Relaxed point defects in Sr12O16CsTl6Na (P3m1)

Each is one defect in a periodic cell, named by the atoms that it adds and removes. Nearby atoms may have rearranged, and its site needn't be the most stable one. Unless it was free, the lattice is the bulk crystal's, which may come from another functional.

Sr in place of one O atom (Cs3Na3O47Sr37Tl18, charge +2), loosely relaxed in r2SCAN+rVV10:
108
Lattice="10.8481 6.2632 0 0 12.5263 0 0 0 15.5717" pbc="T T T"
O 5.351 5.134 1.423
O 1.874 5.291 1.438
O 10.825 8.26 1.441
O 1.835 11.563 1.416
O 7.228 8.315 1.471
O 0.015 8.375 1.467
O 3.641 8.379 1.458
O 9.078 11.464 1.479
O 5.452 11.583 1.474
O 7.103 14.544 1.479
O 9.019 17.707 1.451
Sr 4.009 14.46 2.5
Sr 3.624 10.542 2.93
Sr 7.152 16.65 2.937
Sr 0.17 4.076 2.955
Sr 8.904 7.193 3.002
Sr 1.827 7.501 2.999
Sr 5.434 7.522 3.067
Sr 7.458 10.248 3.068
Sr 9.327 13.465 3.081
Sr 10.679 16.603 3.056
Sr 3.657 4.764 3.166
Sr 1.385 13.246 3.165
Sr 6.215 13.11 3.399
O 2.229 2.91 3.526
O 3.8 12.731 3.983
O 5.354 15.454 4.052
O 0.298 6.145 4.413
O 7.065 6.207 4.425
O 9.28 9.204 4.413
O 1.771 9.574 4.413
O 5.369 9.615 4.395
O 8.84 15.593 4.391
O 10.539 6.092 4.49
O 3.61 6.659 4.517
O 7.945 12.116 4.513
Tl 8.73 5.134 6.012
Tl 3.478 8.676 5.987
Tl 9.397 11.263 5.963
Tl 4.959 11.599 6.024
Tl 6.937 14.918 6.044
Tl 5.423 5.54 6.141
Tl 1.909 5.585 6.083
Tl 10.588 8.077 6.065
Tl 1.46 11.335 6.181
Cs 3.418 2.221 6.274
Cs 7.089 8.632 6.504
Cs 10.53 14.574 6.506
Tl 3.617 4.164 9.635
Tl 1.789 7.322 9.631
Tl 5.425 7.319 9.632
Tl 9.02 7.312 9.631
Tl 1.815 13.564 9.631
Tl 5.395 13.58 9.606
Tl 10.825 16.687 9.633
Tl 7.243 10.465 9.663
Tl 9.016 13.538 9.664
Na 3.624 10.432 9.889
Na 10.838 10.444 9.897
Na 7.239 16.696 9.882
O 1.809 3.125 11.089
O 5.42 3.133 11.097
O 3.617 6.267 11.112
O 7.228 6.264 11.078
O 1.804 9.395 11.078
O 5.429 9.39 11.094
O 9.039 9.406 11.098
O 3.61 12.524 11.097
O 7.243 12.514 11.146
O 10.837 12.521 11.101
O 9.038 15.651 11.094
O 10.847 18.785 11.114
Sr 3.612 2.086 12.514
Sr 1.808 5.229 12.513
Sr 5.431 5.239 12.493
Sr 7.24 8.349 12.524
Sr 10.833 8.346 12.514
Sr 3.615 8.355 12.531
Sr 1.797 11.462 12.498
Sr 5.442 11.472 12.507
Sr 7.251 14.599 12.504
Sr 10.847 14.61 12.524
Sr 9.036 17.742 12.531
Sr 9.047 11.475 12.571
O 1.806 7.308 14.028
O 5.438 7.309 14.032
O 9.037 7.304 14.033
O 0.001 10.424 14.035
O 3.624 10.423 14.027
O 7.226 10.432 14.048
O 7.248 16.706 14.017
O 1.846 1.067 14.092
O 3.611 4.127 14.089
O 0.016 4.166 14.06
O 5.391 13.586 14.079
O 9.042 13.575 14.051
Sr 3.629 12.351 15.381
Sr 5.582 15.738 15.365
Sr 1.676 3.207 15.471
Sr 3.624 6.283 15.516
Sr 7.234 6.277 15.529
Sr 1.795 9.382 15.528
Sr 9.059 15.638 15.545
Sr 10.837 18.771 15.526
Sr 0.01 6.281 15.554
Sr 5.458 9.384 15.555
Sr 9.028 9.38 15.551
Sr 7.241 12.519 15.563

Sr in place of one O atom (Cs3Na3O47Sr37Tl18, charge +4), relaxed in r2SCAN+rVV10:
108
Lattice="10.8481 6.2632 0 0 12.5263 0 0 0 15.5717" pbc="T T T"
O 5.396 5.283 1.438
O 9.055 5.295 1.448
O 3.612 8.378 1.437
O 5.453 11.548 1.438
O 1.795 11.557 1.448
O 7.236 14.642 1.437
O 3.618 2.14 1.475
O 0 2.158 1.479
O 1.792 5.303 1.488
O 0.002 8.386 1.507
O 7.234 8.405 1.476
O 9.058 11.566 1.491
Sr 0.002 4.17 2.756
Sr 7.201 4.225 2.838
Sr 1.913 7.44 2.817
Sr 3.649 10.487 2.836
Sr 8.937 13.706 2.817
Sr 1.85 1.075 2.905
Sr 3.621 4.201 2.938
Sr 8.998 7.337 2.907
Sr 0 10.499 2.947
Sr 7.226 10.466 2.938
Sr 5.445 7.353 2.953
Sr 5.404 13.615 2.955
O 7.216 6.202 4.337
O 1.868 9.446 4.307
O 3.629 12.466 4.336
O 8.978 15.712 4.313
O 0.001 0.162 4.416
O 5.5 3.203 4.356
O 1.708 3.328 4.437
O 3.553 6.29 4.388
O 5.348 9.466 4.354
O 9.14 9.594 4.437
O 7.299 12.557 4.386
Tl 8.869 5.146 5.686
Sr 10.847 8.536 5.677
Tl 1.981 11.403 5.684
Tl 5.479 5.157 5.811
Tl 3.613 8.436 5.821
Tl 5.37 11.422 5.811
Tl 7.236 14.702 5.824
Tl 2.038 5.253 5.892
Tl 8.811 11.517 5.889
Cs 7.128 8.283 6.489
Cs 0.002 8.452 6.523
Cs 3.712 14.539 6.485
Tl 0.004 12.406 7.828
Tl 3.656 4.256 9.639
Tl 1.801 7.302 9.644
Tl 5.38 7.391 9.647
Tl 7.195 10.519 9.641
Tl 9.049 13.568 9.644
Tl 5.475 13.655 9.646
Tl 1.935 1.2 9.794
Tl 8.92 7.463 9.795
Na 7.252 4.272 9.901
Tl 0.002 10.389 9.876
Na 3.601 10.535 9.902
Na 0.002 4.225 9.99
O 0.002 0.055 11.119
O 1.831 3.185 11.116
O 5.44 3.215 11.055
O 0.002 6.313 11.089
O 3.607 6.329 11.109
O 7.245 6.357 11.103
O 9.021 9.449 11.116
O 1.755 9.47 11.083
O 5.413 9.476 11.057
O 3.607 12.621 11.103
O 7.246 12.591 11.11
O 9.098 15.734 11.085
Sr 1.814 5.273 12.55
Sr 5.434 5.288 12.53
Sr 3.608 8.427 12.535
Sr 5.418 11.552 12.529
Sr 7.244 14.689 12.535
Sr 0 2.147 12.571
Sr 3.653 2.171 12.551
Sr 9.039 5.302 12.575
Sr 0.002 8.378 12.568
Sr 7.2 8.433 12.551
Sr 9.039 11.537 12.552
Sr 1.813 11.564 12.575
O 1.814 1.115 14.038
O 0.002 4.233 14.049
O 3.625 4.239 14.031
O 7.237 4.239 14.03
O 1.808 7.372 14.029
O 5.412 7.373 14.014
O 9.036 7.378 14.04
O 0.001 10.503 14.039
O 3.615 10.503 14.029
O 7.224 10.501 14.031
O 5.44 13.635 14.015
O 9.042 13.637 14.028
Sr 0.002 0.068 15.531
Sr 1.834 3.185 15.491
Sr 5.424 3.184 15.505
Sr -0.001 6.332 15.504
Sr 3.632 6.317 15.495
Sr 7.22 6.333 15.51
Sr 5.425 9.445 15.507
Sr 9.017 9.45 15.49
Sr 1.804 9.473 15.489
Sr 3.629 12.596 15.509
Sr 7.222 12.578 15.497
Sr 9.047 15.735 15.491

Sr in place of one O atom (Cs3Na3O47Sr37Tl18, charge +3, atomic moments summing to 0.3 μB), relaxed in r2SCAN+rVV10:
108
Lattice="10.8481 6.2632 0 0 12.5263 0 0 0 15.5717" pbc="T T T"
O 5.399 5.282 1.434
O 9.052 5.283 1.437
O 3.612 8.377 1.438
O 1.797 11.547 1.436
O 5.451 11.545 1.434
O 7.24 14.641 1.439
O 3.619 2.141 1.462
O 0.001 2.156 1.453
O 1.802 5.301 1.472
O 0.002 8.389 1.507
O 7.229 8.405 1.463
O 9.048 11.566 1.47
Sr 0 4.191 2.766
Sr 7.195 4.222 2.848
Sr 3.655 10.484 2.847
Sr 1.847 1.08 2.901
Sr 9.003 7.343 2.899
Sr 1.893 7.425 2.859
Sr 8.958 13.69 2.86
Sr 3.619 4.2 2.953
Sr 5.445 7.355 2.963
Sr 0.001 10.505 2.958
Sr 7.231 10.465 2.952
Sr 5.404 13.619 2.961
O 7.226 6.216 4.324
O 1.881 9.465 4.311
O 3.622 12.476 4.322
O 8.967 15.732 4.315
O 0 0.141 4.414
O 1.708 3.248 4.374
O 5.491 3.204 4.357
O 3.584 6.293 4.385
O 5.357 9.47 4.357
O 9.14 9.515 4.376
O 7.269 12.563 4.379
Sr 0 2.26 5.655
Tl 8.839 5.158 5.683
Tl 2.015 11.416 5.682
Tl 5.428 5.188 5.827
Tl 1.828 5.28 5.785
Tl 3.623 8.423 5.822
Tl 5.427 11.459 5.828
Tl 9.015 11.544 5.784
Tl 7.226 14.689 5.823
Cs 7.159 8.337 6.477
Cs 3.682 14.596 6.473
Cs 10.847 14.743 6.531
Tl 0.006 12.395 7.802
Tl 3.664 4.256 9.639
Tl 1.802 7.3 9.644
Tl 5.378 7.395 9.65
Tl 7.189 10.521 9.642
Tl 9.047 13.566 9.645
Tl 5.474 13.659 9.649
Tl 1.936 1.2 9.793
Tl 8.918 7.461 9.794
Na 7.256 4.265 9.915
Tl 0.003 10.395 9.881
Na 3.597 10.529 9.915
Na 0.001 4.226 9.964
O 0.002 0.056 11.128
O 1.826 3.185 11.118
O 5.453 3.206 11.077
O 0.001 6.311 11.09
O 3.605 6.329 11.117
O 7.241 6.352 11.109
O 9.025 9.448 11.12
O 1.753 9.47 11.093
O 5.4 9.469 11.077
O 3.611 12.617 11.11
O 7.246 12.593 11.12
O 9.1 15.734 11.094
Sr 5.433 5.287 12.54
Sr 3.604 8.422 12.544
Sr 5.418 11.55 12.541
Sr 7.248 14.686 12.545
Sr 0.002 2.151 12.577
Sr 3.654 2.17 12.556
Sr 1.811 5.27 12.553
Sr 9.035 5.297 12.584
Sr 0.001 8.374 12.578
Sr 7.197 8.432 12.556
Sr 9.04 11.534 12.553
Sr 1.817 11.561 12.584
O 1.817 1.112 14.036
O 0 4.237 14.049
O 3.626 4.237 14.028
O 7.238 4.235 14.035
O 1.808 7.367 14.029
O 5.41 7.373 14.018
O 9.033 7.375 14.035
O 0.001 10.5 14.036
O 3.612 10.498 14.034
O 7.226 10.5 14.028
O 5.44 13.637 14.017
O 9.043 13.63 14.03
Sr 0.001 0.066 15.538
Sr 1.832 3.186 15.498
Sr 5.423 3.184 15.519
Sr 0.002 6.336 15.514
Sr 3.627 6.313 15.513
Sr 7.218 6.33 15.517
Sr 5.427 9.448 15.517
Sr 9.017 9.447 15.5
Sr 1.8 9.462 15.509
Sr 3.633 12.592 15.516
Sr 7.222 12.576 15.513
Sr 9.051 15.726 15.508

Sr in place of one Cs atom (Cs2Na3O48Sr37Tl18, charge +1), relaxed in r2SCAN+rVV10:
108
Lattice="10.8481 6.2632 0 0 12.5263 0 0 0 15.5717" pbc="T T T"
O 0.004 2.068 1.477
O 3.615 2.09 1.471
O 1.828 5.225 1.476
O 5.405 5.226 1.475
O -0.001 8.353 1.503
O 3.617 8.364 1.495
O 7.231 8.352 1.502
O 1.791 11.495 1.475
O 5.441 11.494 1.476
O 9.05 11.475 1.493
O 7.23 14.595 1.477
O 9.03 17.737 1.494
Sr 0.037 4.154 2.942
Sr 3.616 4.198 2.923
Sr 7.194 4.154 2.942
Sr 3.615 10.484 2.942
Sr 1.79 13.558 2.922
Sr 5.442 13.559 2.92
Sr 1.799 7.336 3.005
Sr 5.431 7.336 3.006
Sr 9.01 7.298 3.005
Sr 7.254 10.417 3.007
Sr 9.07 13.561 3.005
Sr 10.826 16.681 3.008
O 0.039 6.155 4.398
O 7.192 6.155 4.398
O 3.616 6.269 4.413
O 10.843 6.26 4.415
O 9.154 9.414 4.398
O 1.882 9.483 4.397
O 5.349 9.483 4.398
O 7.237 12.524 4.41
O 8.925 15.677 4.399
O 1.904 3.075 4.48
O 5.325 3.074 4.481
O 3.615 12.64 4.481
Sr 3.615 2.088 5.902
Tl 1.811 5.224 5.883
Tl 5.419 5.224 5.88
Tl 8.955 5.17 5.861
Tl 10.845 8.345 5.884
Tl 3.615 8.447 5.858
Tl 9.121 11.435 5.854
Tl 1.801 11.483 5.881
Tl 5.432 11.483 5.883
Tl 7.234 14.606 5.884
Cs -0.001 8.351 6.502
Cs 7.23 8.352 6.502
Tl 3.617 4.148 9.631
Tl 1.833 13.583 9.63
Tl 5.4 13.583 9.631
Tl 1.809 7.3 9.677
Tl 5.424 7.3 9.675
Tl 9.046 7.309 9.677
Tl 0.006 10.443 9.677
Tl 7.228 10.443 9.677
Tl 9.036 13.571 9.676
Na 7.237 4.179 9.945
Na 3.616 10.434 9.945
Na 10.844 10.441 9.946
O 0.012 0.008 11.13
O 1.815 3.127 11.092
O 3.616 6.251 11.13
O 7.238 6.269 11.114
O 1.807 9.388 11.114
O 5.426 9.389 11.111
O 9.035 9.395 11.115
O 3.618 12.534 11.095
O 7.221 12.534 11.13
O 10.846 12.531 11.115
O 5.42 15.653 11.093
O 9.047 15.658 11.112
Sr 3.616 2.089 12.53
Sr 0.003 2.09 12.561
Sr 1.809 5.215 12.559
Sr 5.425 5.217 12.557
Sr 0 8.353 12.554
Sr 3.618 8.352 12.568
Sr 7.232 8.353 12.554
Sr 1.81 11.481 12.557
Sr 5.423 11.481 12.559
Sr 9.041 11.481 12.566
Sr 7.233 14.617 12.56
Sr 9.041 17.743 12.567
O 3.618 4.176 14.049
O 1.81 13.568 14.048
O 5.424 13.569 14.047
O -0.001 4.177 14.053
O 7.232 4.178 14.053
O 1.809 7.307 14.056
O 5.424 7.306 14.057
O 9.039 7.305 14.056
O 0 10.44 14.058
O 3.615 10.44 14.053
O 7.234 10.44 14.059
O 9.041 13.567 14.057
Sr 1.808 3.13 15.524
Sr 3.617 12.528 15.529
Sr 5.425 15.655 15.526
Sr 0.006 6.266 15.561
Sr 3.616 6.281 15.552
Sr 7.229 6.266 15.56
Sr 10.833 6.257 15.553
Sr 1.805 9.396 15.558
Sr 5.427 9.398 15.556
Sr 9.042 9.387 15.558
Sr 7.246 12.52 15.552
Sr 9.038 15.652 15.556

Sr in place of one Na atom (Cs3Na2O48Sr37Tl18, charge +1), relaxed in r2SCAN+rVV10:
108
Lattice="10.8481 6.2632 0 0 12.5263 0 0 0 15.5717" pbc="T T T"
Sr 1.812 3.125 0.01
Sr 3.624 6.265 0.015
Sr 7.233 6.269 -0.001
Sr 5.431 9.39 -0.002
Sr 9.036 9.391 0.005
Sr 0.001 12.52 0.016
Sr 7.228 12.528 0.016
Sr 10.846 12.53 0.007
O 1.826 5.229 1.464
O 5.407 5.225 1.464
O 9.057 5.228 1.463
O 3.614 8.33 1.464
O 7.231 8.347 1.495
O 10.846 8.329 1.466
O 0.003 8.352 1.495
O 1.791 11.49 1.464
O 5.441 11.489 1.463
O 9.022 11.49 1.466
O 3.621 14.611 1.494
O 7.232 14.593 1.464
Sr 0.001 4.173 2.925
Sr 3.616 10.438 2.928
Sr 7.233 16.7 2.928
Sr 3.615 4.154 3.011
Sr 1.792 7.315 3.013
Sr 5.431 7.309 3.014
Sr 9.023 7.314 3.013
Sr -0.001 10.429 3.015
Sr 7.232 10.417 3.012
Sr 1.824 13.578 3.01
Sr 5.416 13.572 3.015
Sr 9.057 13.579 3.011
O 0.001 0.02 4.433
O 1.73 3.174 4.398
O -0.001 6.172 4.395
O 3.598 6.249 4.432
O 7.229 6.179 4.385
O 1.877 9.438 4.385
O 5.35 9.431 4.385
O 9.117 9.437 4.396
O 3.617 12.443 4.385
O 7.252 12.513 4.431
O 5.496 15.694 4.384
O 8.97 15.701 4.387
Tl 1.759 5.19 5.855
Tl 5.471 5.186 5.854
Tl 8.99 5.195 5.861
Tl 3.61 8.404 5.856
Tl 10.846 8.405 5.857
Tl 1.856 11.457 5.858
Tl 5.376 11.45 5.857
Tl 9.088 11.452 5.852
Tl 7.235 14.668 5.856
Cs 7.225 8.347 6.488
Cs -0.001 8.354 6.488
Cs 3.62 14.61 6.489
Sr 0.002 4.174 9.645
Tl 3.688 4.209 9.678
Tl 9.037 7.224 9.68
Tl 5.439 7.313 9.682
Tl 1.874 7.35 9.678
Tl 0.001 10.421 9.682
Tl 7.162 10.473 9.679
Tl 1.814 13.487 9.677
Tl 5.411 13.576 9.682
Tl 8.973 13.613 9.675
Na 7.233 4.175 9.951
Na 3.617 10.438 9.95
O 5.408 3.148 11.106
O 1.727 3.175 11.059
O 0.001 6.167 11.059
O 7.258 6.268 11.109
O 1.816 9.369 11.107
O 5.441 9.411 11.108
O 9.124 9.44 11.058
O 3.592 12.531 11.108
O 9.034 15.631 11.107
O 3.629 6.268 11.157
O 0.001 12.512 11.158
O 7.222 12.533 11.157
Sr 0 2.072 12.616
Sr 3.602 2.095 12.556
Sr 1.821 5.224 12.613
Sr 5.439 5.225 12.596
Sr 0.002 8.332 12.557
Sr 3.631 8.357 12.596
Sr 7.25 8.361 12.557
Sr 1.808 11.462 12.596
Sr 5.411 11.491 12.594
Sr 9.028 11.486 12.616
Sr 7.216 14.622 12.595
Sr 9.043 17.726 12.594
O 1.811 1.046 14.04
O 3.613 4.169 14.042
O 1.804 7.304 14.042
O 5.445 7.317 14.037
O 9.037 7.306 14.041
O -0.001 10.415 14.039
O 7.232 10.434 14.042
O 5.405 13.579 14.039
O 9.044 13.569 14.04
O 0.002 4.174 14.059
O 3.618 10.438 14.06
O 7.235 16.702 14.061
Sr 5.42 3.129 15.566
Sr 1.804 9.389 15.566
Sr 3.613 12.531 15.57
Sr 9.046 15.65 15.57

Sr in place of one Tl atom (Cs3Na3O48Sr37Tl17, charge +1), loosely relaxed in r2SCAN+rVV10:
108
Lattice="10.8481 6.2632 0 0 12.5263 0 0 0 15.5717" pbc="T T T"
Sr 3.62 6.263 0.002
Sr 7.231 6.265 0
Sr 5.424 9.383 0.003
Sr 0.005 12.528 0.002
Sr 7.232 12.529 0.01
Sr 10.847 12.526 0
Sr 9.048 15.66 0.003
O 0.003 2.068 1.462
O 3.611 2.092 1.484
O 1.828 5.224 1.459
O 5.405 5.23 1.469
O 3.618 8.336 1.469
O 7.227 8.358 1.491
O 1.786 11.491 1.469
O 5.436 11.49 1.461
O 9.017 11.495 1.469
O 7.23 14.599 1.465
O 10.84 14.618 1.49
O 9.055 17.751 1.466
Sr 7.222 4.18 2.927
Sr 3.606 10.448 2.926
Sr 10.846 10.44 2.918
Sr 1.813 1.05 3.001
Sr 3.612 4.167 3.003
Sr 1.786 7.319 3
Sr 5.434 7.328 3.012
Sr 9.017 7.318 3.002
Sr 7.229 10.431 3.008
Sr 5.4 13.581 2.995
Sr 9.048 13.576 3.007
Sr 10.831 16.682 3.014
O 1.735 3.17 4.385
O 7.222 6.188 4.384
O 3.61 6.273 4.412
O 10.836 6.263 4.413
O 1.867 9.44 4.382
O 9.103 9.441 4.378
O 5.346 9.485 4.415
O 10.841 12.447 4.379
O 3.615 12.454 4.398
O 7.21 12.54 4.426
O 5.488 15.691 4.397
O 8.923 15.68 4.419
Tl 1.747 5.216 5.848
Tl 10.813 8.405 5.849
Tl 5.353 11.484 5.85
Tl 9.079 11.46 5.848
Tl 5.455 5.213 5.852
Tl 8.975 5.209 5.864
Tl 3.595 8.412 5.859
Tl 1.823 11.458 5.854
Tl 7.197 14.672 5.852
Cs 3.558 2.119 6.427
Cs 7.214 8.366 6.492
Cs 10.827 14.619 6.491
Tl 1.786 1.051 9.668
Tl 3.602 4.192 9.667
Tl 1.823 7.306 9.672
Tl 5.436 7.288 9.685
Tl 9.048 7.295 9.672
Tl 0.025 10.439 9.684
Tl 7.245 10.387 9.719
Sr 5.507 13.524 9.686
Tl 9.094 13.586 9.719
Na 10.843 10.443 9.939
Na 7.312 4.228 9.95
Na 3.612 10.35 9.95
O 3.725 12.53 10.984
O 5.478 15.565 10.982
O 1.811 3.13 11.103
O 3.622 6.226 11.138
O 7.25 6.259 11.123
O 1.822 9.384 11.121
O 5.437 9.376 11.132
O 9.021 9.407 11.1
O 0.036 12.541 11.139
O 10.829 12.537 11.102
O 7.194 12.551 11.122
O 9.065 15.657 11.13
Sr -0.001 2.098 12.581
Sr 1.801 5.214 12.579
Sr 5.44 5.197 12.566
Sr 3.623 8.328 12.59
Sr 7.238 8.335 12.574
Sr 0.019 8.357 12.573
Sr 1.836 11.479 12.567
Sr 5.432 11.455 12.619
Sr 9.031 11.486 12.589
Sr 3.622 14.614 12.555
Sr 7.26 14.624 12.621
Sr 9.066 17.75 12.59
O 3.626 4.157 14.024
O 5.433 7.286 14.041
O 0.022 10.442 14.044
O 3.621 10.437 14.049
O 10.842 10.444 14.047
O 1.83 13.57 14.021
O 5.418 13.572 14.042
O 7.237 16.703 14.05
O 1.806 7.299 14.053
O 9.045 7.309 14.054
O 7.234 10.432 14.053
O 9.048 13.571 14.05
Sr 1.805 3.13 15.56
Sr 1.81 9.393 15.568
Sr 9.041 9.395 15.569
Sr 3.614 12.53 15.57
Sr 5.423 15.655 15.567

Tl in place of one O atom (Cs3Na3O47Sr36Tl19, charge +1), relaxed in r2SCAN+rVV10:
108
Lattice="10.8481 6.2632 0 0 12.5263 0 0 0 15.5717" pbc="T T T"
O 5.404 5.249 1.44
O 9.067 5.249 1.433
O 3.637 8.351 1.43
O 1.806 11.506 1.426
O 5.458 11.517 1.43
O 9.034 11.522 1.431
O 7.242 14.618 1.433
O 0.034 2.109 1.454
O 3.603 2.131 1.487
O 1.848 5.235 1.459
O 0.014 8.365 1.453
O 7.257 8.38 1.466
Sr 10.797 10.534 2.775
Sr 3.704 4.241 2.895
Sr 7.232 4.187 2.858
Sr 3.659 10.439 2.863
Sr 1.827 13.487 2.864
Sr 1.813 7.341 2.967
Sr 9.058 7.34 2.975
Sr 5.469 7.36 2.972
Sr 0.006 10.421 2.951
Sr 7.24 10.455 2.972
Sr 5.416 13.607 2.962
Sr 9.063 13.604 2.967
O 5.468 3.203 4.34
O 7.231 6.196 4.31
O 1.908 9.446 4.314
O 9.144 9.504 4.32
O 0.031 12.498 4.345
O 3.629 12.481 4.299
O 8.96 15.701 4.316
O 0.03 6.191 4.352
O 3.646 6.298 4.361
O 5.382 9.466 4.356
O 7.23 12.565 4.359
Tl 0.232 2.454 5.526
Tl 8.887 5.138 5.685
Tl 1.976 11.414 5.694
Tl 1.775 5.225 5.81
Tl 5.444 5.214 5.816
Tl 3.656 8.399 5.825
Tl 5.431 11.47 5.813
Tl 9.105 11.503 5.841
Tl 7.226 14.654 5.814
Cs 0.012 8.41 6.462
Cs 7.328 8.366 6.457
Cs 3.679 14.589 6.531
Tl 10.807 6.567 7.592
Tl 1.828 7.311 9.65
Tl 3.655 4.222 9.658
Tl 5.404 7.351 9.654
Tl 0.012 10.357 9.714
Tl 7.223 10.486 9.656
Tl 5.477 13.607 9.675
Tl 9.054 13.576 9.653
Tl 1.925 1.124 9.799
Tl 8.923 7.391 9.814
Na 0.012 4.177 9.897
Na 7.249 4.205 9.943
Na 3.626 10.47 9.941
O 1.838 3.155 11.134
O 5.447 3.152 11.107
O 0.013 6.286 11.09
O 3.635 6.283 11.137
O 7.232 6.3 11.135
O 1.842 9.42 11.128
O 5.435 9.422 11.099
O 9.033 9.414 11.137
O 3.639 12.565 11.128
O 7.239 12.553 11.144
O 9.033 15.675 11.128
O 0.011 0.046 11.152
Sr 1.817 5.239 12.546
Sr 0.015 8.371 12.535
Sr 9.057 11.501 12.547
Sr 0.014 2.125 12.579
Sr 3.65 2.126 12.564
Sr 5.444 5.244 12.561
Sr 9.051 5.233 12.569
Sr 3.625 8.38 12.554
Sr 7.216 8.389 12.576
Sr 1.821 11.501 12.569
Sr 5.432 11.505 12.559
Sr 7.254 14.642 12.564
O 1.829 1.071 14.043
O 3.638 4.201 14.037
O 1.816 7.327 14.028
O 5.434 7.333 14.044
O 9.046 7.334 14.041
O 0.012 10.46 14.039
O 3.634 10.464 14.048
O 7.242 10.467 14.038
O 5.433 13.6 14.041
O 9.067 13.587 14.029
O 0.01 4.209 14.05
O 7.24 4.202 14.054
Sr 0 0.022 15.528
Sr 5.443 3.147 15.521
Sr 1.83 3.161 15.519
Sr 0.018 6.31 15.511
Sr 3.625 6.298 15.524
Sr 7.244 6.296 15.537
Sr 1.822 9.407 15.523
Sr 5.445 9.418 15.537
Sr 9.036 9.412 15.517
Sr 3.644 12.548 15.515
Sr 7.244 12.557 15.536
Sr 9.053 15.67 15.525

Tl in place of one O atom (Cs3Na3O47Sr36Tl19, charge +3), relaxed in r2SCAN+rVV10:
108
Lattice="10.8481 6.2632 0 0 12.5263 0 0 0 15.5717" pbc="T T T"
O 5.448 11.493 1.445
O 8.994 11.511 1.386
O 7.237 14.587 1.447
O 0.033 2.07 1.491
O 3.578 2.111 1.538
O 1.846 5.205 1.488
O 5.405 5.221 1.457
O 0.014 8.294 1.496
O 3.627 8.309 1.472
O 7.274 8.363 1.501
O 1.8 11.496 1.45
O 9.079 17.752 1.459
Sr 10.722 10.524 2.6
Sr 3.642 10.419 2.84
Sr 7.261 16.689 2.839
Sr 3.724 4.246 2.885
Sr 0.007 10.37 2.935
Sr 7.224 10.432 2.943
Sr 1.791 13.439 2.885
Sr 5.396 13.586 2.95
Sr 9.042 13.577 2.941
Sr 1.806 7.246 3.045
Sr 5.48 7.329 2.955
Sr 9.096 7.328 3.04
O 5.474 3.194 4.347
O 1.929 9.417 4.35
O 3.584 12.453 4.341
O 7.274 6.144 4.352
O 3.723 6.262 4.424
O 5.373 9.457 4.368
O 9.207 9.559 4.374
O 10.796 12.238 4.421
O 0.051 12.397 4.392
O 7.207 12.547 4.381
O 8.963 15.667 4.355
Tl 0.282 3.811 5.589
Tl 1.912 11.362 5.725
Tl 8.983 17.593 5.742
Tl 5.614 5.178 5.771
Tl 3.721 8.527 5.782
Tl 5.329 11.474 5.838
Tl 7.198 14.718 5.834
Tl 8.735 11.698 5.902
Cs 0.028 8.302 6.461
Cs 7.333 8.356 6.457
Cs 3.643 14.586 6.53
Tl 2.678 5.752 6.677
Tl 0.014 0.878 7.016
Tl 5.401 7.318 9.643
Tl 7.221 10.446 9.648
Tl 9.042 13.58 9.646
Tl 3.638 4.167 9.701
Tl 1.787 7.327 9.702
Tl 8.997 7.322 9.745
Tl 1.856 13.572 9.747
Tl 5.45 13.571 9.653
Tl 10.84 16.726 9.657
Na 7.235 4.186 9.903
Na 3.609 10.439 9.903
Na -0.001 4.176 9.961
O 0.007 0.015 11.135
O 1.825 3.12 11.096
O 5.418 3.144 11.082
O 0.011 6.27 11.091
O 3.612 6.259 11.123
O 7.247 6.278 11.088
O 1.802 9.391 11.078
O 5.421 9.396 11.073
O 9.039 9.38 11.099
O 3.602 12.538 11.089
O 7.224 12.536 11.115
O 9.052 15.671 11.071
Sr 3.621 8.36 12.543
Sr 7.215 8.356 12.525
Sr 5.419 11.478 12.535
Sr 9.037 11.486 12.533
Sr 3.627 14.619 12.542
Sr 7.24 14.628 12.533
Sr 10.845 14.628 12.515
Sr 0.009 2.09 12.563
Sr 1.814 5.215 12.552
Sr 5.437 5.23 12.551
Sr 1.807 11.471 12.561
Sr 9.042 17.74 12.554
O 3.628 4.175 14.04
O 1.812 7.314 14.022
O 5.431 7.308 14.04
O 9.036 7.305 14.03
O 0.006 10.432 14.045
O 7.229 10.431 14.018
O 1.818 13.567 14.043
O 5.417 13.579 14.023
O 9.049 13.579 14.011
O 0 4.176 14.055
O 7.236 4.178 14.05
O 3.617 10.439 14.05
Sr 1.835 3.119 15.509
Sr 0.009 6.308 15.459
Sr 3.618 6.282 15.522
Sr 7.25 6.276 15.539
Sr 10.835 6.256 15.523
Sr 1.811 9.372 15.535
Sr 5.433 9.389 15.512
Sr 9.006 9.367 15.469
Sr 3.63 12.527 15.503
Sr 7.222 12.535 15.503
Sr 5.434 15.649 15.5
Sr 9.05 15.649 15.51
